Relaxed structures from a DFT study of Mo(CH2CHCH2)Cp(CO) adsorbed on Mo(110)

They can include metastable forms and reference structures, such as a clean host or a free molecule. Learned potentials proposed many of the starting structures, and made any amorphous part.

A slab (C9H10Mo101O), relaxed in rev-vdW-DF2 with the first 50 atoms held:
121
Lattice="13.6343 0 0 -4.5448 12.8545 0 0 0 25" pbc="T T F"
Mo 0 0 6
Mo 2.727 0 6
Mo 5.454 0 6
Mo 8.181 0 6
Mo 10.907 0 6
Mo -0.909 2.571 6
Mo 1.818 2.571 6
Mo 4.545 2.571 6
Mo 7.272 2.571 6
Mo 9.998 2.571 6
Mo -1.818 5.142 6
Mo 0.909 5.142 6
Mo 3.636 5.142 6
Mo 6.363 5.142 6
Mo 9.089 5.142 6
Mo -2.727 7.713 6
Mo 0 7.713 6
Mo 2.727 7.713 6
Mo 5.454 7.713 6
Mo 8.181 7.713 6
Mo -3.636 10.284 6
Mo -0.909 10.284 6
Mo 1.818 10.284 6
Mo 4.545 10.284 6
Mo 7.272 10.284 6
Mo 0.909 1.286 8.226
Mo 3.636 1.286 8.226
Mo 6.363 1.286 8.226
Mo 9.089 1.286 8.226
Mo 11.816 1.286 8.226
Mo 0 3.856 8.226
Mo 2.727 3.856 8.226
Mo 5.454 3.856 8.226
Mo 8.181 3.856 8.226
Mo 10.907 3.856 8.226
Mo -0.909 6.427 8.226
Mo 1.818 6.427 8.226
Mo 4.545 6.427 8.226
Mo 7.272 6.427 8.226
Mo 9.999 6.427 8.226
Mo -1.818 8.998 8.226
Mo 0.909 8.998 8.226
Mo 3.636 8.998 8.226
Mo 6.363 8.998 8.226
Mo 9.089 8.998 8.226
Mo -2.727 11.569 8.226
Mo 0 11.569 8.226
Mo 2.727 11.569 8.226
Mo 5.454 11.569 8.226
Mo 8.181 11.569 8.226
Mo 8.192 0.019 10.438
Mo 0.901 5.119 10.425
Mo -2.728 7.714 10.443
Mo -0.011 7.695 10.436
Mo 8.184 7.716 10.449
Mo 4.559 10.31 10.421
Mo 7.273 10.293 10.443
Mo 10.913 0.01 10.458
Mo 1.826 2.565 10.458
Mo 4.547 2.568 10.462
Mo 7.273 2.57 10.451
Mo 9.998 2.577 10.46
Mo 12.725 2.564 10.458
Mo 3.62 5.149 10.465
Mo 6.337 5.14 10.459
Mo 11.804 5.136 10.459
Mo 9.066 5.153 10.468
Mo 2.741 7.698 10.473
Mo 5.466 7.704 10.474
Mo -3.635 10.28 10.462
Mo -0.904 10.292 10.463
Mo 1.834 10.286 10.456
Mo -4.537 12.849 10.462
Mo -1.804 12.84 10.47
Mo 0.925 12.842 10.486
Mo 0.925 1.274 12.6
Mo 3.656 1.256 12.604
Mo 6.365 1.315 12.589
Mo 9.081 1.281 12.59
Mo 11.819 1.298 12.599
Mo -0.002 3.849 12.57
Mo 5.438 3.849 12.566
Mo 10.906 3.838 12.609
Mo 2.725 3.855 12.59
Mo 8.19 3.858 12.583
Mo -0.935 6.404 12.558
Mo 1.786 6.399 12.632
Mo 10.006 6.419 12.584
Mo 0.864 8.922 12.56
Mo -1.837 8.993 12.584
Mo 3.716 9.044 12.621
Mo 6.358 9.039 12.607
Mo 9.123 8.993 12.565
Mo -2.702 11.568 12.611
Mo 5.455 11.588 12.57
Mo 8.202 11.588 12.585
Mo 7.233 6.471 12.711
Mo 2.746 11.545 12.661
Mo 0.003 11.586 12.692
Mo 4.54 6.454 12.832
C 2.254 9.74 14.113
O 1.641 10.908 14.392
C 6.951 7.794 14.551
C 6.072 6.626 14.718
H 6.397 8.77 14.713
Mo 2.497 7.846 14.773
C 4.627 6.767 15.076
H 6.533 5.744 15.184
H -0.111 6.154 15.207
H 7.867 7.822 15.155
H 4.3 5.892 15.649
H -0.278 8.841 15.566
C 0.603 6.78 15.739
H 4.511 7.708 15.679
C 0.499 8.188 15.959
C 1.751 6.312 16.436
H 2.1 5.282 16.457
C 1.58 8.587 16.799
C 2.347 7.427 17.095
H 1.781 9.601 17.135
H 3.248 7.402 17.704

A slab (C9H10Mo101O), relaxed in rev-vdW-DF2 with the first 50 atoms held:
121
Lattice="13.6343 0 0 -4.5448 12.8545 0 0 0 25" pbc="T T F"
Mo 0 0 6
Mo 2.727 0 6
Mo 5.454 0 6
Mo 8.181 0 6
Mo 10.907 0 6
Mo -0.909 2.571 6
Mo 1.818 2.571 6
Mo 4.545 2.571 6
Mo 7.272 2.571 6
Mo 9.998 2.571 6
Mo -1.818 5.142 6
Mo 0.909 5.142 6
Mo 3.636 5.142 6
Mo 6.363 5.142 6
Mo 9.089 5.142 6
Mo -2.727 7.713 6
Mo 0 7.713 6
Mo 2.727 7.713 6
Mo 5.454 7.713 6
Mo 8.181 7.713 6
Mo -3.636 10.284 6
Mo -0.909 10.284 6
Mo 1.818 10.284 6
Mo 4.545 10.284 6
Mo 7.272 10.284 6
Mo 0.909 1.286 8.226
Mo 3.636 1.286 8.226
Mo 6.363 1.286 8.226
Mo 9.089 1.286 8.226
Mo 11.816 1.286 8.226
Mo 0 3.856 8.226
Mo 2.727 3.856 8.226
Mo 5.454 3.856 8.226
Mo 8.181 3.856 8.226
Mo 10.907 3.856 8.226
Mo -0.909 6.427 8.226
Mo 1.818 6.427 8.226
Mo 4.545 6.427 8.226
Mo 7.272 6.427 8.226
Mo 9.999 6.427 8.226
Mo -1.818 8.998 8.226
Mo 0.909 8.998 8.226
Mo 3.636 8.998 8.226
Mo 6.363 8.998 8.226
Mo 9.089 8.998 8.226
Mo -2.727 11.569 8.226
Mo 0 11.569 8.226
Mo 2.727 11.569 8.226
Mo 5.454 11.569 8.226
Mo 8.181 11.569 8.226
Mo 5.461 0.023 10.425
Mo 1.826 2.594 10.433
Mo 0.92 5.161 10.438
Mo 10.903 7.694 10.441
Mo 7.266 10.266 10.427
Mo 6.35 12.835 10.435
Mo 2.725 0.001 10.483
Mo 8.174 0.003 10.451
Mo -0.897 2.573 10.458
Mo 4.542 2.568 10.459
Mo 7.273 2.579 10.455
Mo 10 2.584 10.462
Mo -1.8 5.132 10.485
Mo 3.643 5.147 10.459
Mo 6.369 5.138 10.462
Mo 9.106 5.132 10.47
Mo -0.006 7.718 10.465
Mo 2.723 7.715 10.458
Mo 5.449 7.706 10.462
Mo 8.181 7.707 10.457
Mo -0.936 10.293 10.456
Mo 1.799 10.283 10.464
Mo 4.534 10.275 10.456
Mo 9.996 10.275 10.462
Mo -4.53 12.843 10.48
Mo 11.748 1.218 12.56
Mo 0.973 1.342 12.643
Mo 3.648 1.284 12.595
Mo 6.359 1.3 12.582
Mo 9.057 1.286 12.584
Mo 2.725 3.873 12.572
Mo 5.472 3.861 12.597
Mo 8.207 3.861 12.615
Mo 1.796 6.428 12.588
Mo 4.549 6.434 12.597
Mo 7.278 6.406 12.595
Mo 10.032 6.424 12.583
Mo -0.906 6.47 12.587
Mo 0.907 8.998 12.636
Mo 3.609 8.992 12.608
Mo 6.348 9.001 12.575
Mo 9.056 8.991 12.565
Mo -1.81 9.074 12.648
Mo 5.433 11.545 12.562
Mo 0.015 11.597 12.586
Mo 2.735 11.57 12.579
Mo 0.027 3.84 12.658
Mo 10.913 3.878 12.693
Mo 8.156 11.545 12.653
Mo -2.818 11.575 12.893
C -0.514 2.068 14.112
O -1.104 3.251 14.382
C -0.391 10.112 14.354
C -1.868 10.221 14.628
H 0.092 11.128 14.587
Mo 13.366 0.192 14.755
H 0.161 9.412 15.016
H -2.34 9.34 15.097
C -2.435 11.509 15.117
H 6.237 11.367 15.369
H -1.692 12.263 15.398
H 10.623 1.204 15.649
H -3.148 11.338 15.921
C 6.969 12.008 15.857
C 11.418 0.566 16.029
C 8.155 11.57 16.506
H 8.501 10.54 16.551
C 12.542 1 16.793
H 12.756 2.027 17.078
C 8.793 12.713 17.084
H -3.91 12.717 17.646

A slab (C9H10Mo101O), relaxed in rev-vdW-DF2 with the first 50 atoms held:
121
Lattice="13.6343 0 0 -4.5448 12.8545 0 0 0 25" pbc="T T F"
Mo 0 0 6
Mo 2.727 0 6
Mo 5.454 0 6
Mo 8.181 0 6
Mo 10.907 0 6
Mo -0.909 2.571 6
Mo 1.818 2.571 6
Mo 4.545 2.571 6
Mo 7.272 2.571 6
Mo 9.998 2.571 6
Mo -1.818 5.142 6
Mo 0.909 5.142 6
Mo 3.636 5.142 6
Mo 6.363 5.142 6
Mo 9.089 5.142 6
Mo -2.727 7.713 6
Mo 0 7.713 6
Mo 2.727 7.713 6
Mo 5.454 7.713 6
Mo 8.181 7.713 6
Mo -3.636 10.284 6
Mo -0.909 10.284 6
Mo 1.818 10.284 6
Mo 4.545 10.284 6
Mo 7.272 10.284 6
Mo 0.909 1.286 8.226
Mo 3.636 1.286 8.226
Mo 6.363 1.286 8.226
Mo 9.089 1.286 8.226
Mo 11.816 1.286 8.226
Mo 0 3.856 8.226
Mo 2.727 3.856 8.226
Mo 5.454 3.856 8.226
Mo 8.181 3.856 8.226
Mo 10.907 3.856 8.226
Mo -0.909 6.427 8.226
Mo 1.818 6.427 8.226
Mo 4.545 6.427 8.226
Mo 7.272 6.427 8.226
Mo 9.999 6.427 8.226
Mo -1.818 8.998 8.226
Mo 0.909 8.998 8.226
Mo 3.636 8.998 8.226
Mo 6.363 8.998 8.226
Mo 9.089 8.998 8.226
Mo -2.727 11.569 8.226
Mo 0 11.569 8.226
Mo 2.727 11.569 8.226
Mo 5.454 11.569 8.226
Mo 8.181 11.569 8.226
Mo 8.187 0.021 10.435
Mo 10.913 0.015 10.45
Mo 0.904 5.126 10.431
Mo 9.09 5.137 10.44
Mo -0.012 7.697 10.449
Mo 4.566 10.309 10.414
Mo 7.278 10.293 10.447
Mo 0.007 -0.001 10.464
Mo -0.908 2.568 10.461
Mo 1.823 2.563 10.46
Mo 4.542 2.572 10.458
Mo 7.27 2.573 10.455
Mo 10 2.572 10.457
Mo 3.616 5.142 10.461
Mo 6.335 5.147 10.464
Mo 11.811 5.138 10.456
Mo 2.737 7.698 10.476
Mo 5.44 7.705 10.45
Mo 8.166 7.721 10.464
Mo 10.894 7.724 10.458
Mo -3.635 10.278 10.463
Mo -0.906 10.289 10.471
Mo 1.829 10.289 10.459
Mo -1.806 12.838 10.47
Mo 0.92 12.845 10.485
Mo 5.453 11.605 12.55
Mo 0.928 1.28 12.598
Mo 3.654 1.265 12.603
Mo 6.359 1.322 12.591
Mo 9.075 1.282 12.591
Mo 11.823 1.308 12.593
Mo 8.2 3.846 12.594
Mo 10.899 3.844 12.609
Mo 0.007 3.863 12.571
Mo 2.736 3.87 12.598
Mo 5.424 3.877 12.584
Mo -0.943 6.405 12.559
Mo 7.312 6.357 12.577
Mo 9.983 6.421 12.587
Mo 0.869 8.921 12.584
Mo -1.854 8.995 12.594
Mo 3.704 9.093 12.591
Mo -2.708 11.552 12.61
Mo 8.19 11.593 12.567
Mo 1.816 6.415 12.663
Mo 6.38 9.024 12.657
Mo 9.046 8.97 12.658
Mo -0.006 11.589 12.69
Mo 2.725 11.564 12.663
Mo 4.531 6.504 12.799
C 2.261 9.752 14.132
C 6.312 7.398 14.438
O 1.635 10.912 14.401
H 7.01 6.506 14.6
C 7.05 8.659 14.711
Mo 2.632 7.874 14.774
C 4.945 7.069 14.964
H 8.089 8.492 15.051
H 0.419 5.758 15.318
H 6.55 9.418 15.331
H 4.937 6.149 15.567
H 4.62 7.936 15.607
H -0.277 8.361 15.589
C 1 6.527 15.821
C 0.621 7.896 15.991
C 2.232 6.33 16.508
H 2.785 5.396 16.559
C 1.612 8.539 16.787
C 2.603 7.572 17.109
H 1.615 9.587 17.075
H 3.498 7.754 17.7

A slab (C9H10Mo101O), relaxed in rev-vdW-DF2 with the first 50 atoms held:
121
Lattice="13.6343 0 0 -4.5448 12.8545 0 0 0 25" pbc="T T F"
Mo 0 0 6
Mo 2.727 0 6
Mo 5.454 0 6
Mo 8.181 0 6
Mo 10.907 0 6
Mo -0.909 2.571 6
Mo 1.818 2.571 6
Mo 4.545 2.571 6
Mo 7.272 2.571 6
Mo 9.998 2.571 6
Mo -1.818 5.142 6
Mo 0.909 5.142 6
Mo 3.636 5.142 6
Mo 6.363 5.142 6
Mo 9.089 5.142 6
Mo -2.727 7.713 6
Mo 0 7.713 6
Mo 2.727 7.713 6
Mo 5.454 7.713 6
Mo 8.181 7.713 6
Mo -3.636 10.284 6
Mo -0.909 10.284 6
Mo 1.818 10.284 6
Mo 4.545 10.284 6
Mo 7.272 10.284 6
Mo 0.909 1.286 8.226
Mo 3.636 1.286 8.226
Mo 6.363 1.286 8.226
Mo 9.089 1.286 8.226
Mo 11.816 1.286 8.226
Mo 0 3.856 8.226
Mo 2.727 3.856 8.226
Mo 5.454 3.856 8.226
Mo 8.181 3.856 8.226
Mo 10.907 3.856 8.226
Mo -0.909 6.427 8.226
Mo 1.818 6.427 8.226
Mo 4.545 6.427 8.226
Mo 7.272 6.427 8.226
Mo 9.999 6.427 8.226
Mo -1.818 8.998 8.226
Mo 0.909 8.998 8.226
Mo 3.636 8.998 8.226
Mo 6.363 8.998 8.226
Mo 9.089 8.998 8.226
Mo -2.727 11.569 8.226
Mo 0 11.569 8.226
Mo 2.727 11.569 8.226
Mo 5.454 11.569 8.226
Mo 8.181 11.569 8.226
Mo 4.543 2.569 10.448
Mo 10.01 2.582 10.44
Mo 0.907 5.131 10.437
Mo 6.355 5.139 10.45
Mo 0.001 7.68 10.432
Mo 8.182 7.707 10.448
Mo -3.637 10.285 10.446
Mo -0.913 10.29 10.444
Mo 7.275 10.279 10.444
Mo 2.735 0.003 10.452
Mo 8.194 -0.001 10.457
Mo 10.926 0.015 10.45
Mo -0.903 2.568 10.466
Mo 1.822 2.572 10.459
Mo 7.272 2.56 10.461
Mo 9.085 5.139 10.459
Mo 11.814 5.132 10.465
Mo 3.615 5.154 10.477
Mo 2.723 7.717 10.484
Mo 5.448 7.716 10.469
Mo 10.904 7.715 10.453
Mo 1.83 10.291 10.473
Mo 4.541 10.3 10.458
Mo 0.925 12.839 10.492
Mo -4.536 12.853 10.451
Mo 0.917 1.276 12.596
Mo 3.634 1.275 12.6
Mo 6.325 1.312 12.617
Mo 9.084 1.292 12.602
Mo 11.827 1.285 12.582
Mo 5.461 3.846 12.596
Mo 10.91 3.844 12.591
Mo 0.013 3.854 12.59
Mo 2.727 3.852 12.586
Mo 8.173 3.876 12.585
Mo -0.901 6.41 12.56
Mo 4.599 6.395 12.599
Mo 7.282 6.417 12.61
Mo 9.992 6.414 12.595
Mo 6.407 8.942 12.584
Mo -1.852 8.985 12.57
Mo 0.814 9.012 12.567
Mo 9.097 8.987 12.601
Mo 5.56 11.503 12.603
Mo -2.725 11.564 12.586
Mo 8.208 11.557 12.593
Mo 1.824 6.475 12.745
Mo 3.615 8.985 12.689
Mo -0.029 11.567 12.672
Mo 2.771 11.611 12.788
C 2.248 8.254 14.265
C 7.653 0.472 14.377
C 4.412 11.202 14.528
H 8.625 1.029 14.633
H 5.364 11.863 14.602
O 2.198 7.03 14.729
Mo 1.564 10.114 14.794
H 6.84 1.054 14.874
C 3.2 11.924 14.923
H 4.582 10.274 15.092
H -1.125 8.666 15.294
H -1.213 11.382 15.374
C -0.409 9.319 15.791
C -0.459 10.748 15.839
H 2.839 11.773 15.952
C 0.693 8.887 16.589
H 1.002 7.856 16.735
C 0.604 11.187 16.673
H 0.829 12.227 16.902
C 1.324 10.04 17.134
H 2.19 10.041 17.792
